Relaxed point defects in AlSe (R-3m)

Each is one defect in a periodic cell, named by the atoms that it adds and removes. Nearby atoms may have rearranged, and its site needn't be the most stable one. Unless it was free, the lattice is the bulk crystal's, which may come from another functional.

Al in place of one Se atom (Al25Se23, charge -1), relaxed in r2SCAN+rVV10:
48
Lattice="-5.6373 9.764 0 -7.5163 2.1698 -8.1998 -9.3954 1.0849 8.1998" pbc="T T T"
Al -7.56 2.147 -6.895
Al -9.444 5.421 -6.906
Al -11.297 8.65 -6.892
Se -9.441 3.243 -5.771
Se -13.185 9.745 -5.754
Se -11.276 6.512 -5.699
Se -3.653 2.162 -2.539
Se -9.43 5.476 -2.482
Se -5.588 5.527 -2.509
Se -15.107 8.548 -2.501
Se -11.244 8.602 -2.504
Se -17.057 11.926 -2.511
Se -13.149 5.417 -2.413
Se -7.526 8.674 -2.445
Al -7.549 2.137 -1.862
Al -5.463 3.348 -1.402
Al -9.433 9.783 -1.364
Al -9.622 3.333 -1.328
Al -11.266 6.509 -1.286
Al -7.515 6.483 -1.348
Al -13.184 9.512 -1.324
Al -16.875 9.784 -1.341
Al -13.153 3.274 -1.245
Al -15.01 6.488 -1.246
Al -9.523 3.298 1.226
Al -5.566 3.298 1.171
Al -7.519 6.501 1.22
Al -13.168 9.629 1.23
Al -16.886 9.785 1.218
Al -9.426 9.776 1.209
Al -13.136 3.288 1.33
Al -14.997 6.506 1.325
Al -11.317 6.49 1.306
Se -5.672 1.099 2.301
Se -7.534 4.313 2.286
Se -15.013 10.854 2.338
Se -16.922 7.612 2.363
Se -9.394 7.605 2.355
Se -18.777 10.841 2.381
Se -15.078 4.316 2.451
Se -11.302 4.365 2.551
Se -13.154 7.553 2.554
Se -11.288 6.499 5.83
Se -9.379 3.217 5.857
Se -13.174 9.793 5.857
Al -11.291 4.31 6.926
Al -13.173 7.6 6.941
Al -15.083 10.818 6.951

Al in place of one Se atom (Al25Se23, charge -3), loosely relaxed in r2SCAN+rVV10:
48
Lattice="-5.6373 9.764 0 -7.5163 2.1698 -8.1998 -9.3954 1.0849 8.1998" pbc="T T T"
Al -9.451 5.454 -6.914
Al -11.273 8.636 -6.906
Al -7.55 2.16 -6.836
Se -9.453 3.273 -5.769
Se -13.161 9.728 -5.766
Se -11.317 6.497 -5.737
Al -7.541 2.132 -3.124
Se -3.724 2.171 -2.425
Se -9.431 5.434 -2.36
Se -5.638 5.436 -2.36
Se -15.058 8.635 -2.426
Se -11.282 8.615 -2.378
Se -7.511 8.691 -2.358
Se -16.959 11.943 -2.369
Se -13.148 5.42 -2.345
Al -5.971 3.02 -1.412
Al -9.089 3.077 -1.393
Al -13.159 10.077 -1.405
Al -7.532 6.48 -1.293
Al -16.891 9.768 -1.32
Al -9.453 9.79 -1.317
Al -13.131 3.248 -1.222
Al -11.253 6.51 -1.224
Al -15.001 6.565 -1.233
Al -5.643 3.214 1.143
Al -9.403 3.252 1.151
Al -13.195 9.716 1.153
Al -16.912 9.759 1.247
Al -9.457 9.792 1.247
Al -13.14 3.275 1.329
Al -14.995 6.546 1.318
Al -11.313 6.489 1.342
Al -7.531 6.475 1.26
Se -5.695 1.066 2.395
Se -7.519 4.313 2.38
Se -15.052 4.356 2.448
Se -16.926 7.6 2.422
Se -9.398 7.606 2.403
Se -18.79 10.836 2.425
Se -15.049 10.842 2.374
Se -11.259 4.321 2.479
Se -13.152 7.6 2.519
Se -11.289 6.504 5.794
Se -9.372 3.24 5.899
Se -13.174 9.779 5.89
Al -11.318 4.33 6.931
Al -13.183 7.559 6.941
Al -15.06 10.838 7.008

Al in place of one Se atom (Al25Se23, charge +2, atomic moments summing to 0.4 μB), relaxed in r2SCAN+rVV10:
48
Lattice="-5.6373 9.764 0 -7.5163 2.1698 -8.1998 -9.3954 1.0849 8.1998" pbc="T T T"
Al -7.504 2.186 -7.144
Al -9.374 5.485 -6.907
Al -11.224 8.682 -6.902
Se -9.35 3.221 -5.856
Se -13.162 9.849 -5.838
Se -11.26 6.528 -5.744
Al -7.631 2.135 -3.95
Se -7.54 8.643 -2.458
Se -3.829 2.159 -2.36
Se -13.152 5.416 -2.415
Se -9.349 5.365 -2.39
Se -11.291 8.728 -2.42
Se -5.674 5.313 -2.34
Se -14.947 8.778 -2.317
Se -16.81 11.94 -2.347
Al -13.152 3.245 -1.287
Al -15.025 6.508 -1.286
Al -11.284 6.508 -1.279
Al -7.504 6.508 -1.254
Al -9.382 9.742 -1.267
Al -9.311 3.243 -1.156
Al -16.897 9.771 -1.214
Al -13.076 9.865 -1.152
Al -5.729 3.152 -1.135
Al -13.144 3.204 1.293
Al -11.272 6.519 1.29
Al -7.586 6.504 1.325
Al -15.075 6.557 1.296
Al -9.452 9.705 1.314
Al -9.337 3.242 1.425
Al -5.658 3.234 1.433
Al -16.903 9.777 1.352
Al -13.126 9.819 1.431
Se -15.108 4.313 2.395
Se -11.29 4.339 2.407
Se -13.169 7.587 2.422
Se -7.5 4.381 2.544
Se -16.917 7.605 2.492
Se -9.423 7.581 2.506
Se -15.03 10.849 2.533
Se -18.791 10.851 2.492
Se -5.592 1.078 2.563
Se -9.401 3.31 5.721
Se -13.109 9.713 5.718
Se -11.244 6.515 5.805
Al -15.009 10.854 6.723
Al -11.288 4.345 6.919
Al -13.149 7.563 6.917

Al in place of one Se atom (Al25Se23, charge -2, atomic moments summing to 0.3 μB), relaxed in r2SCAN+rVV10:
48
Lattice="-5.6373 9.764 0 -7.5163 2.1698 -8.1998 -9.3954 1.0849 8.1998" pbc="T T T"
Al -9.44 5.437 -6.879
Al -11.287 8.65 -6.867
Al -7.552 2.155 -6.825
Se -9.453 3.259 -5.739
Se -11.325 6.487 -5.735
Se -13.177 9.733 -5.721
Al -7.547 2.137 -2.695
Se -3.655 2.159 -2.483
Se -15.118 8.557 -2.455
Se -13.148 5.418 -2.36
Se -9.433 5.489 -2.397
Se -5.602 5.509 -2.433
Se -11.237 8.598 -2.422
Se -7.504 8.685 -2.409
Se -17.058 11.922 -2.448
Al -5.692 3.195 -1.466
Al -9.379 3.197 -1.438
Al -13.185 9.791 -1.426
Al -7.512 6.5 -1.309
Al -16.898 9.771 -1.32
Al -9.416 9.784 -1.333
Al -13.159 3.263 -1.215
Al -15.008 6.51 -1.213
Al -11.265 6.514 -1.231
Al -5.618 3.244 1.104
Al -9.446 3.254 1.126
Al -13.178 9.696 1.141
Al -16.9 9.77 1.243
Al -9.433 9.778 1.24
Al -13.139 3.277 1.347
Al -15.003 6.526 1.347
Al -11.3 6.501 1.335
Al -7.524 6.502 1.253
Se -5.688 1.091 2.323
Se -7.526 4.301 2.289
Se -15.017 10.853 2.335
Se -16.924 7.613 2.424
Se -9.39 7.61 2.408
Se -18.778 10.837 2.428
Se -15.053 4.341 2.484
Se -11.252 4.337 2.482
Se -13.146 7.603 2.511
Se -9.371 3.216 5.904
Se -11.309 6.488 5.857
Se -13.189 9.793 5.897
Al -11.296 4.302 6.962
Al -13.188 7.594 6.975
Al -15.084 10.823 7.012

Se in place of one Al atom (Al23Se25, charge +1), relaxed in r2SCAN+rVV10:
48
Lattice="-5.6373 9.764 0 -7.5163 2.1698 -8.1998 -9.3954 1.0849 8.1998" pbc="T T T"
Al -9.483 5.582 -6.992
Al -11.164 8.529 -7.01
Se -7.516 2.155 -6.664
Se -13.059 9.427 -5.862
Se -9.663 3.509 -5.83
Se -11.325 6.496 -5.685
Se -7.505 2.165 -2.455
Se -3.772 2.169 -2.468
Se -9.402 5.425 -2.476
Se -5.638 5.406 -2.455
Se -15.022 8.681 -2.502
Se -11.269 8.674 -2.471
Se -16.896 11.937 -2.506
Se -13.141 5.427 -2.438
Se -7.481 8.692 -2.123
Al -16.919 9.758 -1.379
Al -5.637 3.246 -1.287
Al -13.061 3.275 -1.296
Al -9.392 3.255 -1.329
Al -7.532 6.394 -1.26
Al -11.258 6.519 -1.3
Al -14.96 6.574 -1.287
Al -13.152 9.753 -1.323
Al -9.493 9.81 -1.254
Al -13.02 3.237 1.242
Al -16.922 9.761 1.203
Al -9.403 3.23 1.251
Al -5.661 3.24 1.309
Al -7.559 6.362 1.271
Al -11.249 6.533 1.279
Al -14.99 6.633 1.25
Al -13.185 9.771 1.259
Al -9.547 9.821 1.283
Se -14.845 4.444 2.388
Se -11.228 4.363 2.44
Se -16.934 7.613 2.372
Se -9.341 7.633 2.378
Se -18.787 10.832 2.369
Se -15.08 10.828 2.381
Se -5.751 1.098 2.488
Se -7.562 4.25 2.478
Se -13.121 7.623 2.454
Se -11.241 6.51 5.586
Se -9.391 3.21 6.014
Se -13.188 9.777 5.994
Al -13.091 7.477 6.848
Al -11.348 4.432 6.861
Al -15.013 10.85 7.126

Se in place of one Al atom (Al23Se25, charge -1), loosely relaxed in r2SCAN+rVV10:
48
Lattice="-5.6373 9.764 0 -7.5163 2.1698 -8.1998 -9.3954 1.0849 8.1998" pbc="T T T"
Al -11.318 8.582 -6.861
Al -9.37 5.173 -5.98
Se -13.123 9.821 -6.008
Se -11.335 6.48 -5.593
Se -9.519 3.027 -5.157
Se -3.848 2.094 -2.654
Se -14.931 8.794 -2.579
Se -13.071 5.432 -2.386
Se -5.585 5.42 -2.378
Se -9.312 5.468 -2.389
Se -16.836 11.838 -2.416
Se -7.426 2.194 -2.331
Se -11.108 8.714 -2.28
Se -7.276 8.839 -1.903
Al -15.011 6.646 -1.482
Al -13.013 3.21 -1.308
Al -9.365 3.262 -1.288
Al -16.834 9.67 -1.29
Al -13.079 9.757 -1.28
Al -5.51 3.256 -1.244
Al -11.205 6.512 -1.246
Al -7.442 6.49 -1.154
Al -9.289 9.929 -1.041
Se -1.402 2.321 0.004
Al -15.197 6.557 1.066
Al -13.139 3.184 1.171
Al -9.438 3.221 1.272
Al -5.576 3.154 1.345
Se -15.411 4.139 1.33
Al -11.269 6.478 1.291
Al -16.964 9.658 1.294
Al -13.187 9.694 1.28
Al -7.436 6.452 1.353
Al -9.318 9.841 1.549
Se -13.251 7.469 2.321
Se -7.517 4.229 2.384
Se -11.339 4.305 2.431
Se -9.396 7.531 2.414
Se -18.808 10.817 2.389
Se -15.082 10.796 2.365
Se -5.753 1.017 2.511
Se -16.806 7.619 2.658
Se -9.078 3.157 5.372
Se -11.229 6.592 5.635
Al -11.142 4.243 6.056
Se -13.185 9.8 6.081
Al -13.093 7.519 6.998
Al -9.19 1.536 7.287

Se in place of one Al atom (Al23Se25, charge -3), loosely relaxed in r2SCAN+rVV10:
48
Lattice="-5.6373 9.764 0 -7.5163 2.1698 -8.1998 -9.3954 1.0849 8.1998" pbc="T T T"
Al -9.259 5.058 -6.912
Al -11.424 8.785 -6.874
Se -11.215 6.472 -6.116
Se -13.15 9.585 -5.512
Se -9.676 3.335 -5.359
Se -7.529 2.178 -2.587
Se -13.161 5.423 -2.387
Se -5.674 5.471 -2.38
Se -15.079 8.695 -2.421
Se -7.551 8.663 -2.437
Se -3.749 2.114 -2.347
Se -9.365 5.455 -2.319
Se -11.228 8.701 -2.302
Se -16.991 11.937 -2.27
Al -9.353 3.21 -1.319
Al -5.693 3.239 -1.344
Al -15.105 6.476 -1.273
Al -13.197 9.83 -1.349
Al -13.316 3.281 -1.164
Al -11.286 6.506 -1.223
Al -16.942 9.73 -1.223
Al -7.486 6.558 -1.143
Al -9.319 9.766 -1.121
Se -16.567 3.814 0.464
Al -9.321 3.174 1.223
Al -5.655 3.224 1.202
Al -13.203 9.781 1.194
Al -15.181 6.132 1.265
Al -11.279 6.51 1.303
Al -16.965 9.64 1.316
Al -13.326 3.293 1.407
Al -7.413 6.556 1.439
Al -9.289 9.793 1.462
Se -13.212 7.621 2.222
Se -5.716 1.073 2.33
Se -11.186 4.276 2.261
Se -7.5 4.269 2.382
Se -16.922 7.464 2.418
Se -18.82 10.8 2.409
Se -15.079 10.791 2.4
Se -9.415 7.555 2.478
Se -14.525 4.584 2.946
Se -9.411 3.441 5.455
Se -13.092 9.751 5.583
Se -11.352 6.496 5.913
Al -9.339 1.246 6.465
Al -11.209 4.25 6.948
Al -13.227 7.708 6.967

Se in place of one Al atom (Al23Se25, charge -2, atomic moments summing to 0.6 μB), loosely relaxed in r2SCAN+rVV10:
48
Lattice="-5.6373 9.764 0 -7.5163 2.1698 -8.1998 -9.3954 1.0849 8.1998" pbc="T T T"
Al -9.353 5.153 -6.882
Al -11.39 8.76 -6.875
Se -11.259 6.502 -5.971
Se -13.188 9.782 -5.734
Se -9.626 3.304 -5.442
Se -7.522 2.173 -2.579
Se -9.379 5.437 -2.413
Se -5.672 5.45 -2.355
Se -11.243 8.688 -2.358
Se -7.556 8.66 -2.402
Se -3.755 2.105 -2.348
Se -13.165 5.397 -2.342
Se -15.057 8.647 -2.328
Se -16.971 11.925 -2.284
Al -9.345 3.229 -1.329
Al -5.685 3.221 -1.317
Al -15.128 6.395 -1.289
Al -11.248 6.504 -1.256
Al -13.157 9.835 -1.34
Al -7.535 6.512 -1.177
Al -16.963 9.731 -1.222
Al -13.278 3.238 -1.144
Al -9.366 9.753 -1.132
Se -16.486 3.906 0.463
Al -9.307 3.212 1.223
Al -5.652 3.228 1.242
Al -13.18 9.816 1.199
Al -15.195 6.1 1.339
Al -11.234 6.503 1.275
Al -16.966 9.686 1.318
Al -13.298 3.281 1.436
Al -7.476 6.541 1.397
Al -9.324 9.778 1.453
Se -13.226 7.599 2.106
Se -11.175 4.291 2.272
Se -5.708 1.078 2.386
Se -7.488 4.297 2.419
Se -16.927 7.488 2.388
Se -15.065 10.816 2.39
Se -9.425 7.557 2.51
Se -18.821 10.796 2.453
Se -14.504 4.565 2.99
Se -9.443 3.421 5.46
Se -13.089 9.728 5.621
Se -11.339 6.48 5.866
Al -14.981 10.99 6.458
Al -11.243 4.259 6.956
Al -13.199 7.656 6.967

Se in place of one Al atom (Al23Se25, charge -4, atomic moments summing to 0.3 μB), loosely relaxed in r2SCAN+rVV10:
48
Lattice="-5.6373 9.764 0 -7.5163 2.1698 -8.1998 -9.3954 1.0849 8.1998" pbc="T T T"
Al -9.088 4.92 -6.986
Al -11.4 8.762 -6.904
Se -11.164 6.466 -6.192
Se -13.118 9.635 -5.57
Se -9.743 3.387 -5.282
Se -7.535 2.215 -2.593
Se -15.042 8.77 -2.543
Se -5.686 5.515 -2.404
Se -7.569 8.701 -2.428
Se -3.697 2.221 -2.296
Se -13.23 5.502 -2.336
Se -9.394 5.484 -2.297
Se -11.202 8.76 -2.286
Se -17.007 11.927 -2.166
Al -5.682 3.279 -1.363
Al -13.208 9.855 -1.381
Al -9.359 3.232 -1.312
Al -13.309 3.357 -1.161
Al -11.328 6.548 -1.234
Al -15.343 6.649 -1.234
Al -7.493 6.583 -1.155
Al -16.937 9.576 -1.233
Al -9.294 9.87 -1.109
Se -16.743 3.946 0.475
Al -9.302 3.184 1.223
Al -5.636 3.268 1.176
Al -13.219 9.782 1.168
Al -15.156 6.155 1.268
Al -11.273 6.543 1.285
Al -16.941 9.543 1.29
Al -13.297 3.302 1.405
Al -7.4 6.587 1.421
Al -9.272 9.836 1.468
Se -11.175 4.3 2.239
Se -5.733 1.098 2.283
Se -13.181 7.649 2.252
Se -7.481 4.305 2.374
Se -18.786 10.785 2.354
Se -15.084 10.785 2.378
Se -16.901 7.428 2.498
Se -9.405 7.582 2.461
Se -14.536 4.555 2.935
Se -9.413 3.427 5.331
Se -13.129 9.835 5.625
Se -11.406 6.579 5.81
Al -9.388 1.328 6.452
Al -13.238 7.754 6.942
Al -11.005 4.423 6.959

One interstitial Al atom (Al65Se64, charge +2, atomic moments summing to 0.5 μB), relaxed in r2SCAN+rVV10:
129
Lattice="-15.0327 0 0 -7.5163 -13.0187 0 -7.5163 -4.3396 16.3995" pbc="T T T"
Al -22.563 -13.022 1.311
Al -18.792 -13.023 1.286
Al -15.021 -13.021 1.311
Al -20.676 -9.758 1.286
Al -16.908 -9.759 1.284
Al -13.155 -9.755 1.303
Al -9.396 -9.756 1.304
Al -18.79 -6.494 1.311
Al -15.03 -6.509 1.302
Al -11.275 -6.506 1.3
Al -7.52 -6.508 1.304
Al -13.152 -3.254 1.303
Al -9.399 -3.253 1.303
Al -11.275 -13.009 1.375
Al -16.907 -3.255 1.374
Al -5.643 -3.255 1.376
Se -20.673 -11.932 2.414
Se -16.912 -11.932 2.414
Se -18.792 -8.675 2.415
Se -15.037 -8.677 2.433
Se -11.276 -8.675 2.438
Se -7.516 -8.676 2.434
Se -13.155 -5.421 2.438
Se -9.397 -5.421 2.438
Se -11.276 -2.166 2.433
Se -13.165 -11.919 2.458
Se -9.385 -11.92 2.458
Se -16.91 -5.435 2.458
Se -5.639 -5.436 2.458
Se -15.021 -2.161 2.457
Se -7.531 -2.159 2.457
Se -3.759 -2.166 2.484
Se -13.165 -9.777 5.742
Se -9.384 -9.778 5.743
Se -15.045 -6.518 5.744
Se -11.275 -6.512 5.717
Se -7.503 -6.519 5.744
Se -13.156 -3.243 5.743
Se -9.394 -3.242 5.742
Se -22.546 -13.021 5.768
Se -18.791 -13.022 5.786
Se -15.034 -13.021 5.767
Se -11.274 -13.022 5.762
Se -20.671 -9.765 5.786
Se -16.91 -9.765 5.787
Se -18.79 -6.513 5.768
Se -16.911 -3.257 5.763
Se -5.636 -3.257 5.762
Al -11.275 -8.689 6.826
Al -13.159 -5.424 6.827
Al -9.39 -5.423 6.825
Al -20.675 -11.938 6.916
Al -16.906 -11.939 6.915
Al -13.154 -11.941 6.897
Al -9.395 -11.942 6.898
Al -18.791 -8.674 6.915
Al -15.02 -8.675 6.89
Al -7.529 -8.676 6.889
Al -16.915 -5.425 6.898
Al -5.635 -5.425 6.897
Al -15.036 -2.17 6.898
Al -11.276 -2.185 6.89
Al -7.514 -2.171 6.897
Al -3.758 -2.173 6.901
Al -11.282 -8.741 9.383
Al -13.212 -5.396 9.384
Al -9.349 -5.393 9.38
Al -26.314 -15.19 9.466
Al -22.553 -15.179 9.467
Al -15.039 -15.178 9.465
Al -18.797 -15.106 9.473
Al -24.425 -11.939 9.466
Al -20.67 -11.931 9.486
Al -16.921 -11.93 9.484
Al -13.167 -11.939 9.465
Al -22.484 -8.723 9.473
Al -18.795 -8.685 9.484
Al -15.106 -8.72 9.473
Al -20.667 -5.431 9.465
Al -16.925 -5.43 9.466
Se -24.434 -14.104 10.609
Se -20.681 -14.101 10.638
Se -16.913 -14.1 10.634
Se -13.161 -14.103 10.61
Se -22.556 -10.856 10.638
Se -15.037 -10.855 10.635
Se -18.796 -10.848 10.629
Se -11.28 -10.847 10.603
Se -20.671 -7.593 10.634
Se -16.921 -7.591 10.634
Se -13.121 -7.572 10.559
Se -9.438 -7.571 10.551
Se -11.279 -4.382 10.553
Se -18.797 -4.342 10.61
Se -15.036 -4.341 10.605
Se -7.524 -4.341 10.601
Al -11.274 -6.509 12.3
Se -26.303 -15.189 13.971
Se -22.543 -15.181 13.963
Se -18.786 -15.19 13.997
Se -15.029 -15.182 13.966
Se -24.418 -11.936 13.962
Se -20.665 -11.933 13.991
Se -16.905 -11.934 13.99
Se -13.153 -11.937 13.966
Se -22.547 -8.677 13.995
Se -18.786 -8.676 13.99
Se -15.025 -8.677 13.999
Se -11.271 -8.636 14.047
Se -20.661 -5.427 13.966
Se -16.911 -5.425 13.967
Se -13.111 -5.446 14.049
Se -9.429 -5.446 14.042
Al -24.429 -14.106 15.114
Al -20.674 -14.097 15.134
Al -16.899 -14.097 15.135
Al -13.145 -14.106 15.116
Al -22.546 -10.858 15.133
Al -15.027 -10.859 15.135
Al -11.269 -10.93 15.128
Al -18.785 -10.847 15.134
Al -20.658 -7.588 15.134
Al -16.916 -7.587 15.135
Al -18.788 -4.333 15.116
Al -15.099 -4.295 15.128
Al -7.443 -4.298 15.127
Al -13.201 -7.625 15.22
Al -9.338 -7.623 15.217
Al -11.268 -4.277 15.218
